Relaxed structures from a DFT study of the etch step PF3(g) → F (on 1 Hf) + PF2 (on 2 Hf and 1 O) (PF3 breaking its P-F bond) on bare monoclinic HfO2(-111)

They can include metastable forms and reference structures, such as a clean host or a free molecule. Learned potentials proposed many of the starting structures, and made any amorphous part.

A slab (F3Hf36O72P), relaxed in r2SCAN+rVV10 with the first 36 atoms held:
112
Lattice="11.8704 0 0 -4.9449 11.0328 0 0 0 25" pbc="T T F"
O 7.925 3.174 6
O 2.319 6.852 6
O -3.286 10.529 6
O 10.59 0.415 6.448
O 4.985 4.093 6.448
O -0.62 7.771 6.448
O 4.385 0.5 6.553
O -1.22 4.177 6.553
O 5.045 7.855 6.553
O 8.164 0.628 6.949
Hf 9.442 2.306 6.904
O 2.559 4.306 6.949
Hf 3.837 5.984 6.904
O -3.046 7.983 6.949
Hf -1.768 9.662 6.904
O 1.771 1.988 7.136
O 8.036 5.665 7.136
O 2.431 9.343 7.136
Hf 3.791 2.556 7.16
Hf -1.815 6.234 7.16
Hf 4.451 9.911 7.16
Hf 6.25 0.095 7.445
Hf 0.579 0.316 7.425
Hf 0.645 3.773 7.445
Hf 6.844 3.994 7.425
Hf 6.91 7.45 7.445
Hf 1.239 7.671 7.425
O 5.826 2.099 7.943
O 0.221 5.776 7.943
O 6.486 9.454 7.943
O -0.571 2.208 8.154
O 5.695 5.886 8.154
O 0.089 9.564 8.154
O 8.513 3.061 8.492
O 2.908 6.738 8.492
O -2.697 10.416 8.492
O 3.736 2.888 9.131
O -1.869 6.573 9.13
O 4.395 10.248 9.127
O 6.633 0.182 9.496
O 1.033 3.855 9.497
O 7.297 7.535 9.497
O 0.227 0.263 9.733
O 6.492 3.941 9.731
O 0.885 7.619 9.733
Hf 5.486 2.023 10.032
Hf -0.118 5.701 10.028
Hf 6.149 9.378 10.033
O 4.213 0.429 10.208
O -1.39 4.107 10.19
O 4.877 7.784 10.201
Hf -0.287 2.238 10.274
Hf 5.979 5.916 10.274
Hf 0.373 9.596 10.279
Hf 8.541 3.542 10.498
Hf 2.934 7.218 10.498
Hf -2.673 10.884 10.507
O 9.644 1.672 10.577
O 4.036 5.347 10.569
O -1.566 9.024 10.582
Hf 8.37 0.079 10.736
Hf 2.768 3.756 10.738
Hf -2.843 7.435 10.746
O 1.767 1.829 11.049
O 8.029 5.518 11.044
O 2.421 9.194 11.042
O 7.222 1.922 11.277
O 1.617 5.599 11.274
O -3.992 9.275 11.278
O 4.523 2.893 11.642
O -1.091 6.555 11.637
O 5.165 10.241 11.63
O -0.255 2.728 12.278
O 5.997 6.371 12.286
O 0.404 10.083 12.29
O 8.828 3.571 12.617
O 3.226 7.246 12.615
O -2.384 10.909 12.653
O 8.033 0.006 12.828
O 2.43 3.684 12.823
O -3.182 7.358 12.838
Hf 1.415 1.783 13.336
Hf 7.617 2.011 13.327
Hf 2.012 5.681 13.326
Hf 2.071 9.138 13.348
Hf 7.678 5.464 13.353
Hf -3.609 9.357 13.358
O 0.199 0.12 13.593
Hf 4.467 3.234 13.611
Hf -1.125 6.876 13.603
O 0.89 7.461 13.635
Hf 5.114 10.578 13.598
O 6.492 3.794 13.655
O 5.703 1.48 13.833
O 0.104 5.139 13.834
O 6.332 8.827 13.777
Hf -1.184 3.464 13.873
Hf 5.073 7.151 13.866
Hf -0.503 10.85 13.888
O 9.475 1.604 14.222
O 3.872 5.279 14.226
O -1.666 8.9 14.193
O 3.275 1.706 14.311
O -2.33 5.352 14.327
O 3.925 9.038 14.328
O 0.333 2.587 14.771
O 6.606 6.307 14.777
O 1.007 9.964 14.78
P -3.019 9.551 16.172
F -1.795 10.55 16.302
F -2.395 8.278 16.806
F -3.798 10.053 17.432

A slab (F3Hf36O72P), relaxed in r2SCAN+rVV10 with the first 36 atoms held:
112
Lattice="11.8704 0 0 -4.9449 11.0328 0 0 0 25" pbc="T T F"
O 7.925 3.174 6
O 2.319 6.852 6
O -3.286 10.529 6
O 10.59 0.415 6.448
O 4.985 4.093 6.448
O -0.62 7.771 6.448
O 4.385 0.5 6.553
O -1.22 4.177 6.553
O 5.045 7.855 6.553
O 8.164 0.628 6.949
Hf 9.442 2.306 6.904
O 2.559 4.306 6.949
Hf 3.837 5.984 6.904
O -3.046 7.983 6.949
Hf -1.768 9.662 6.904
O 1.771 1.988 7.136
O 8.036 5.665 7.136
O 2.431 9.343 7.136
Hf 3.791 2.556 7.16
Hf -1.815 6.234 7.16
Hf 4.451 9.911 7.16
Hf 6.25 0.095 7.445
Hf 0.579 0.316 7.425
Hf 0.645 3.773 7.445
Hf 6.844 3.994 7.425
Hf 6.91 7.45 7.445
Hf 1.239 7.671 7.425
O 5.826 2.099 7.943
O 0.221 5.776 7.943
O 6.486 9.454 7.943
O -0.571 2.208 8.154
O 5.695 5.886 8.154
O 0.089 9.564 8.154
O 8.513 3.061 8.492
O 2.908 6.738 8.492
O -2.697 10.416 8.492
O 3.736 2.895 9.13
O -1.871 6.567 9.132
O 4.396 10.241 9.131
O 6.637 0.178 9.496
O 1.03 3.86 9.498
O 7.296 7.536 9.497
O 0.225 0.26 9.734
O 6.492 3.94 9.733
O 0.887 7.617 9.732
Hf 5.484 2.023 10.031
Hf -0.12 5.704 10.042
Hf 6.147 9.374 10.033
O 4.214 0.431 10.197
O -1.387 4.107 10.214
O 4.873 7.784 10.207
Hf -0.285 2.236 10.273
Hf 5.981 5.916 10.272
Hf 0.371 9.592 10.271
Hf 8.539 3.535 10.499
Hf 2.931 7.207 10.502
Hf -2.673 10.895 10.497
O 9.639 1.666 10.562
O 4.041 5.347 10.576
O -1.571 9.03 10.568
Hf 8.373 0.076 10.738
Hf 2.763 3.757 10.745
Hf -2.833 7.431 10.748
O 1.765 1.841 11.038
O 8.03 5.513 11.046
O 2.421 9.187 11.047
O 7.219 1.914 11.276
O 1.62 5.597 11.285
O -3.99 9.27 11.281
O 4.514 2.884 11.642
O -1.088 6.585 11.643
O 5.18 10.244 11.646
O -0.277 2.662 12.286
O 6.011 6.396 12.279
O 0.393 10.065 12.28
O 8.823 3.558 12.616
O 3.203 7.241 12.634
O -2.396 10.929 12.615
O 2.419 3.675 12.837
O -3.175 7.354 12.844
O 3.084 11.027 12.828
Hf 7.608 1.997 13.329
Hf 7.673 5.452 13.347
Hf 2.071 9.138 13.33
Hf -3.605 9.364 13.332
Hf 1.405 1.78 13.353
Hf 2.006 5.672 13.359
Hf 4.466 3.216 13.611
O 6.488 3.781 13.638
Hf -1.16 6.886 13.637
Hf 5.122 10.572 13.618
O 0.218 0.108 13.671
O 0.057 5.131 13.716
O 0.878 7.467 13.673
O 5.697 1.463 13.831
O 6.349 8.824 13.828
Hf -1.195 3.466 13.859
Hf 5.082 7.141 13.863
Hf -0.539 10.825 13.864
O 9.466 1.587 14.229
O 3.913 5.253 14.186
O -1.749 8.978 14.229
O 3.268 1.676 14.328
O -2.35 5.342 14.331
O 3.919 9.034 14.333
O 0.332 2.623 14.775
O 6.595 6.277 14.774
O 0.98 9.949 14.771
F 1.731 5.984 15.874
F -0.47 6.937 16.032
P 1.026 7.285 16.527
F 0.841 6.649 17.948

A slab (F3Hf36O72P), relaxed in r2SCAN+rVV10 with the first 36 atoms held:
112
Lattice="11.8704 0 0 -4.9449 11.0328 0 0 0 25" pbc="T T F"
O 7.925 3.174 6
O 2.319 6.852 6
O -3.286 10.529 6
O 10.59 0.415 6.448
O 4.985 4.093 6.448
O -0.62 7.771 6.448
O 4.385 0.5 6.553
O -1.22 4.177 6.553
O 5.045 7.855 6.553
O 8.164 0.628 6.949
Hf 9.442 2.306 6.904
O 2.559 4.306 6.949
Hf 3.837 5.984 6.904
O -3.046 7.983 6.949
Hf -1.768 9.662 6.904
O 1.771 1.988 7.136
O 8.036 5.665 7.136
O 2.431 9.343 7.136
Hf 3.791 2.556 7.16
Hf -1.815 6.234 7.16
Hf 4.451 9.911 7.16
Hf 6.25 0.095 7.445
Hf 0.579 0.316 7.425
Hf 0.645 3.773 7.445
Hf 6.844 3.994 7.425
Hf 6.91 7.45 7.445
Hf 1.239 7.671 7.425
O 5.826 2.099 7.943
O 0.221 5.776 7.943
O 6.486 9.454 7.943
O -0.571 2.208 8.154
O 5.695 5.886 8.154
O 0.089 9.564 8.154
O 8.513 3.061 8.492
O 2.908 6.738 8.492
O -2.697 10.416 8.492
O 3.741 2.899 9.129
O -1.867 6.579 9.131
O 4.397 10.249 9.13
O 6.639 0.182 9.496
O 1.031 3.86 9.496
O 7.299 7.537 9.498
O 0.224 0.263 9.733
O 6.492 3.942 9.735
O 0.886 7.62 9.735
Hf 5.487 2.024 10.032
Hf -0.125 5.706 10.04
Hf 6.148 9.378 10.032
O 4.21 0.433 10.177
O -1.394 4.107 10.186
O 4.874 7.786 10.19
Hf -0.286 2.243 10.272
Hf 5.982 5.921 10.275
Hf 0.372 9.597 10.271
Hf 8.539 3.541 10.501
Hf 2.936 7.214 10.497
Hf -2.671 10.898 10.496
O 9.644 1.671 10.579
O 4.043 5.348 10.582
O -1.562 9.029 10.593
Hf 8.374 0.082 10.739
Hf 2.767 3.755 10.738
Hf -2.83 7.429 10.753
O 1.761 1.842 11.035
O 8.027 5.518 11.046
O 2.422 9.193 11.043
O 7.22 1.918 11.279
O 1.623 5.594 11.27
O -3.988 9.274 11.278
O 4.514 2.873 11.649
O 5.173 10.236 11.644
O -1.107 6.541 11.652
O -0.256 2.737 12.278
O 6.012 6.416 12.281
O 0.421 10.135 12.267
O 8.826 3.569 12.617
O 3.236 7.255 12.619
O -2.384 10.942 12.611
O 8.032 0.006 12.83
O 2.427 3.686 12.827
O -3.171 7.365 12.85
Hf 1.409 1.796 13.342
Hf 7.61 2.008 13.33
Hf 7.679 5.465 13.346
Hf 2.002 5.688 13.319
Hf 2.082 9.133 13.308
Hf -3.607 9.374 13.325
O 0.863 7.484 13.478
O 0.214 0.125 13.619
Hf 4.465 3.23 13.617
O 6.481 3.795 13.617
Hf -1.145 6.91 13.65
Hf 5.122 10.584 13.613
O 0.102 5.163 13.847
O 5.71 1.472 13.88
Hf -1.186 3.484 13.87
Hf 5.08 7.155 13.874
O 6.356 8.84 13.851
Hf -0.539 10.839 13.85
O 9.473 1.605 14.224
O 3.874 5.279 14.214
O -1.751 9.003 14.217
O 3.27 1.688 14.319
O -2.338 5.348 14.322
O 3.921 9.049 14.32
O 0.329 2.606 14.771
O 6.595 6.277 14.774
O 0.946 9.879 14.774
F -0.476 7.189 15.947
F 1.852 7.578 16.265
P 0.497 8.141 16.855
F 0.455 7.166 18.096
